Relaxed structures from a DFT study of Ti(HBr)(NH)Br adsorbed on N/Ti-terminated TiN(100)

They can include metastable forms and reference structures, such as a clean host or a free molecule. Learned potentials proposed many of the starting structures, and made any amorphous part.

A slab (Br2H2N49Ti49, net moment 1 μB), relaxed in rev-vdW-DF2 with the first 48 atoms held:
102
Lattice="10.7848 0 0 -4.148 9.9552 0 0 0 25" pbc="T T F"
N 0.01 0 6
Ti 2.084 0.415 6
N 4.158 0.83 6
Ti 6.232 1.244 6
N 8.306 1.659 6
Ti -0.405 2.074 6
N 1.669 2.489 6
Ti 3.743 2.904 6
N 5.817 3.318 6
Ti 7.891 3.733 6
N -0.82 4.148 6
Ti 1.254 4.563 6
N 3.328 4.978 6
Ti 5.402 5.392 6
N 7.476 5.807 6
Ti -1.234 6.222 6
N 0.84 6.637 6
Ti 2.914 7.052 6
N 4.988 7.466 6
Ti 7.062 7.881 6
N -1.649 8.296 6
Ti 0.425 8.711 6
N 2.499 9.126 6
Ti 4.573 9.54 6
Ti 0.01 0 8.115
N 2.084 0.415 8.115
Ti 4.158 0.83 8.115
N 6.232 1.244 8.115
Ti 8.306 1.659 8.115
N -0.405 2.074 8.115
Ti 1.669 2.489 8.115
N 3.743 2.904 8.115
Ti 5.817 3.318 8.115
N 7.891 3.733 8.115
Ti -0.82 4.148 8.115
N 1.254 4.563 8.115
Ti 3.328 4.978 8.115
N 5.402 5.392 8.115
Ti 7.476 5.807 8.115
N -1.234 6.222 8.115
Ti 0.84 6.637 8.115
N 2.914 7.052 8.115
Ti 4.988 7.466 8.115
N 7.062 7.881 8.115
Ti -1.649 8.296 8.115
N 0.425 8.711 8.115
Ti 2.499 9.126 8.115
N 4.573 9.54 8.115
N 0.01 0 10.239
Ti 2.096 0.424 10.226
Ti 6.211 1.26 10.234
N 8.302 1.656 10.238
Ti -0.403 2.072 10.216
N 5.813 3.318 10.25
Ti 7.88 3.726 10.217
N -0.817 4.15 10.238
Ti 1.284 4.556 10.214
Ti 5.381 5.373 10.223
N 7.475 5.808 10.237
Ti -1.226 6.225 10.207
N 0.842 6.637 10.239
Ti 2.919 7.016 10.23
N 4.988 7.466 10.242
Ti 7.063 7.885 10.211
N -1.649 8.297 10.236
Ti 0.423 8.727 10.221
N 2.5 9.121 10.243
Ti 4.569 9.546 10.211
N 4.158 0.838 10.251
N 1.672 2.49 10.256
Ti 3.747 2.92 10.348
N 3.328 4.975 10.262
Ti 8.317 1.646 12.231
Ti -0.831 4.161 12.223
Ti 7.49 5.83 12.22
Ti 0.822 6.642 12.226
Ti 5.003 7.471 12.233
Ti -1.661 8.288 12.227
Ti 2.517 9.117 12.229
Ti 6.642 9.938 12.23
Ti 4.165 0.742 12.302
Ti 1.582 2.469 12.276
Ti 5.907 3.337 12.288
N 1.22 4.567 12.33
N 5.436 5.416 12.342
N 2.07 0.4 12.367
N 6.247 1.235 12.377
N -0.412 2.071 12.388
N 3.745 2.903 12.438
N 7.912 3.741 12.366
Ti 3.307 5.054 12.428
N -1.234 6.222 12.378
N 2.911 7.074 12.39
N 7.062 7.881 12.381
N 0.427 8.688 12.361
N 4.575 9.539 12.379
Ti 3.827 3.076 14.362
N 3.306 4.8 14.507
H 2.984 5.574 15.093
Br 4.024 0.581 15.22
Br 6.371 3.055 15.528
H 5.58 1.7 15.554

A slab (Br2H2N49Ti49, net moment 0.8 μB), relaxed in rev-vdW-DF2 with the first 48 atoms held:
102
Lattice="10.7848 0 0 -4.148 9.9552 0 0 0 25" pbc="T T F"
N 0.01 0 6
Ti 2.084 0.415 6
N 4.158 0.83 6
Ti 6.232 1.244 6
N 8.306 1.659 6
Ti -0.405 2.074 6
N 1.669 2.489 6
Ti 3.743 2.904 6
N 5.817 3.318 6
Ti 7.891 3.733 6
N -0.82 4.148 6
Ti 1.254 4.563 6
N 3.328 4.978 6
Ti 5.402 5.392 6
N 7.476 5.807 6
Ti -1.234 6.222 6
N 0.84 6.637 6
Ti 2.914 7.052 6
N 4.988 7.466 6
Ti 7.062 7.881 6
N -1.649 8.296 6
Ti 0.425 8.711 6
N 2.499 9.126 6
Ti 4.573 9.54 6
Ti 0.01 0 8.115
N 2.084 0.415 8.115
Ti 4.158 0.83 8.115
N 6.232 1.244 8.115
Ti 8.306 1.659 8.115
N -0.405 2.074 8.115
Ti 1.669 2.489 8.115
N 3.743 2.904 8.115
Ti 5.817 3.318 8.115
N 7.891 3.733 8.115
Ti -0.82 4.148 8.115
N 1.254 4.563 8.115
Ti 3.328 4.978 8.115
N 5.402 5.392 8.115
Ti 7.476 5.807 8.115
N -1.234 6.222 8.115
Ti 0.84 6.637 8.115
N 2.914 7.052 8.115
Ti 4.988 7.466 8.115
N 7.062 7.881 8.115
Ti -1.649 8.296 8.115
N 0.425 8.711 8.115
Ti 2.499 9.126 8.115
N 4.573 9.54 8.115
N 0.007 0.001 10.247
Ti 2.076 0.409 10.213
N 4.161 0.832 10.238
Ti 6.261 1.24 10.215
Ti -0.427 2.057 10.22
N 1.669 2.49 10.238
Ti 3.752 2.906 10.209
N 5.82 3.319 10.24
Ti 7.896 3.697 10.23
N -0.819 4.148 10.241
Ti 1.256 4.567 10.212
N 3.33 4.978 10.238
Ti 5.401 5.41 10.223
N 7.478 5.803 10.243
Ti -1.238 6.227 10.21
N 0.84 6.636 10.238
Ti 2.93 7.06 10.225
Ti 7.039 7.895 10.23
N -1.653 8.293 10.239
Ti 0.427 8.709 10.217
N 8.305 1.657 10.262
N 4.988 7.474 10.255
N 2.501 9.126 10.254
Ti 4.576 9.555 10.342
Ti 4.147 0.842 12.224
Ti 1.683 2.512 12.223
Ti 5.801 3.324 12.228
Ti -0.805 4.15 12.231
Ti 3.318 4.971 12.231
Ti 7.493 5.802 12.231
Ti 0.836 6.62 12.229
Ti -1.638 8.283 12.231
Ti 0.101 0.023 12.278
N 6.2 1.246 12.337
N -0.371 2.101 12.336
Ti 4.995 7.38 12.323
Ti 2.413 9.105 12.267
N 2.098 0.421 12.386
Ti 8.287 1.728 12.44
N 3.744 2.903 12.379
N 7.891 3.754 12.39
N 1.255 4.563 12.382
N 5.406 5.369 12.36
N -1.232 6.221 12.378
N 2.897 7.039 12.359
N 7.082 7.874 12.373
N 0.418 8.708 12.388
N 4.577 9.538 12.434
Ti 4.738 9.692 14.36
N 8.324 1.468 14.506
H 7.992 2.218 15.117
Br 4.888 7.288 15.166
Br 0.093 0.385 16.19
H -3.664 9.082 16.799

A slab (Br2H2N49Ti49), relaxed in rev-vdW-DF2 with the first 48 atoms held:
102
Lattice="10.7848 0 0 -4.148 9.9552 0 0 0 25" pbc="T T F"
N 0.01 0 6
Ti 2.084 0.415 6
N 4.158 0.83 6
Ti 6.232 1.244 6
N 8.306 1.659 6
Ti -0.405 2.074 6
N 1.669 2.489 6
Ti 3.743 2.904 6
N 5.817 3.318 6
Ti 7.891 3.733 6
N -0.82 4.148 6
Ti 1.254 4.563 6
N 3.328 4.978 6
Ti 5.402 5.392 6
N 7.476 5.807 6
Ti -1.234 6.222 6
N 0.84 6.637 6
Ti 2.914 7.052 6
N 4.988 7.466 6
Ti 7.062 7.881 6
N -1.649 8.296 6
Ti 0.425 8.711 6
N 2.499 9.126 6
Ti 4.573 9.54 6
Ti 0.01 0 8.115
N 2.084 0.415 8.115
Ti 4.158 0.83 8.115
N 6.232 1.244 8.115
Ti 8.306 1.659 8.115
N -0.405 2.074 8.115
Ti 1.669 2.489 8.115
N 3.743 2.904 8.115
Ti 5.817 3.318 8.115
N 7.891 3.733 8.115
Ti -0.82 4.148 8.115
N 1.254 4.563 8.115
Ti 3.328 4.978 8.115
N 5.402 5.392 8.115
Ti 7.476 5.807 8.115
N -1.234 6.222 8.115
Ti 0.84 6.637 8.115
N 2.914 7.052 8.115
Ti 4.988 7.466 8.115
N 7.062 7.881 8.115
Ti -1.649 8.296 8.115
N 0.425 8.711 8.115
Ti 2.499 9.126 8.115
N 4.573 9.54 8.115
N 0.011 0 10.241
Ti 2.087 0.42 10.212
N 4.16 0.83 10.238
Ti 6.231 1.26 10.225
N 8.308 1.655 10.245
Ti -0.409 2.081 10.209
N 1.67 2.489 10.237
Ti 3.761 2.908 10.223
Ti 7.868 3.75 10.232
N -0.823 4.145 10.24
Ti 1.258 4.56 10.22
N 7.473 5.808 10.243
Ti -1.245 6.214 10.211
N 0.844 6.64 10.237
Ti 2.946 7.053 10.214
Ti 7.04 7.857 10.222
N -1.649 8.297 10.24
Ti 0.435 8.716 10.21
N 2.502 9.127 10.241
Ti 4.578 9.501 10.23
N 5.818 3.325 10.257
N 3.334 4.979 10.251
Ti 5.413 5.409 10.333
N 4.987 7.463 10.267
Ti 0.023 -0.001 12.232
Ti 4.15 0.823 12.232
Ti 8.323 1.656 12.232
Ti 1.666 2.473 12.227
Ti -0.802 4.136 12.234
Ti 3.244 4.959 12.247
Ti 0.828 6.649 12.222
Ti -1.634 8.321 12.227
Ti 2.486 9.131 12.229
N 3.725 2.895 12.348
Ti 5.817 3.237 12.328
Ti 7.576 5.829 12.292
N 2.886 7.049 12.334
N 7.093 7.917 12.325
N 2.085 0.415 12.38
N 6.236 1.223 12.364
N -0.402 2.073 12.375
N 7.914 3.721 12.37
N 1.251 4.561 12.389
N -1.215 6.231 12.384
N 0.428 8.71 12.379
N 4.574 9.557 12.391
N 5.421 5.385 12.456
Ti 4.971 7.523 12.471
Ti 5.747 5.572 14.386
N 4.984 7.232 14.502
Br 5.546 3.171 15.158
H 4.581 7.904 15.161
Br 8.034 5.946 15.564
H 8.021 5.722 17.092

A slab (Br2H2N49Ti49, net moment 0.8 μB), relaxed in rev-vdW-DF2 with the first 48 atoms held:
102
Lattice="10.7848 0 0 -4.148 9.9552 0 0 0 25" pbc="T T F"
N 0.01 0 6
Ti 2.084 0.415 6
N 4.158 0.83 6
Ti 6.232 1.244 6
N 8.306 1.659 6
Ti -0.405 2.074 6
N 1.669 2.489 6
Ti 3.743 2.904 6
N 5.817 3.318 6
Ti 7.891 3.733 6
N -0.82 4.148 6
Ti 1.254 4.563 6
N 3.328 4.978 6
Ti 5.402 5.392 6
N 7.476 5.807 6
Ti -1.234 6.222 6
N 0.84 6.637 6
Ti 2.914 7.052 6
N 4.988 7.466 6
Ti 7.062 7.881 6
N -1.649 8.296 6
Ti 0.425 8.711 6
N 2.499 9.126 6
Ti 4.573 9.54 6
Ti 0.01 0 8.115
N 2.084 0.415 8.115
Ti 4.158 0.83 8.115
N 6.232 1.244 8.115
Ti 8.306 1.659 8.115
N -0.405 2.074 8.115
Ti 1.669 2.489 8.115
N 3.743 2.904 8.115
Ti 5.817 3.318 8.115
N 7.891 3.733 8.115
Ti -0.82 4.148 8.115
N 1.254 4.563 8.115
Ti 3.328 4.978 8.115
N 5.402 5.392 8.115
Ti 7.476 5.807 8.115
N -1.234 6.222 8.115
Ti 0.84 6.637 8.115
N 2.914 7.052 8.115
Ti 4.988 7.466 8.115
N 7.062 7.881 8.115
Ti -1.649 8.296 8.115
N 0.425 8.711 8.115
Ti 2.499 9.126 8.115
N 4.573 9.54 8.115
N 0.007 0 10.247
Ti 2.076 0.409 10.213
N 4.161 0.832 10.238
Ti 6.261 1.24 10.215
Ti -0.427 2.056 10.22
N 1.669 2.49 10.238
Ti 3.752 2.906 10.209
N 5.82 3.319 10.24
Ti 7.896 3.697 10.231
N -0.819 4.148 10.241
Ti 1.257 4.567 10.212
N 3.33 4.978 10.238
Ti 5.401 5.41 10.223
N 7.478 5.803 10.243
Ti -1.238 6.227 10.21
N 0.84 6.636 10.238
Ti 2.93 7.06 10.225
Ti 7.039 7.895 10.23
N -1.653 8.293 10.239
Ti 0.428 8.709 10.217
N 8.305 1.657 10.263
N 4.988 7.474 10.255
N 2.502 9.126 10.254
Ti 4.576 9.555 10.341
Ti 4.147 0.842 12.224
Ti 1.683 2.512 12.223
Ti 5.801 3.324 12.228
Ti -0.805 4.15 12.231
Ti 3.318 4.971 12.231
Ti 7.494 5.802 12.231
Ti 0.836 6.62 12.229
Ti -1.637 8.283 12.231
Ti 0.101 0.023 12.278
N 6.201 1.246 12.337
N -0.371 2.1 12.337
Ti 4.995 7.38 12.323
Ti 2.413 9.105 12.267
N 2.098 0.421 12.386
Ti 8.287 1.728 12.44
N 3.745 2.903 12.379
N 7.891 3.754 12.391
N 1.255 4.563 12.382
N 5.406 5.369 12.361
N -1.232 6.221 12.378
N 2.897 7.039 12.358
N 7.082 7.874 12.373
N 0.418 8.708 12.388
N 4.578 9.538 12.434
Ti 4.737 9.691 14.359
N 8.323 1.466 14.507
H 7.986 2.218 15.113
Br 4.888 7.288 15.166
Br 0.103 0.386 16.173
H -3.627 9.075 16.75
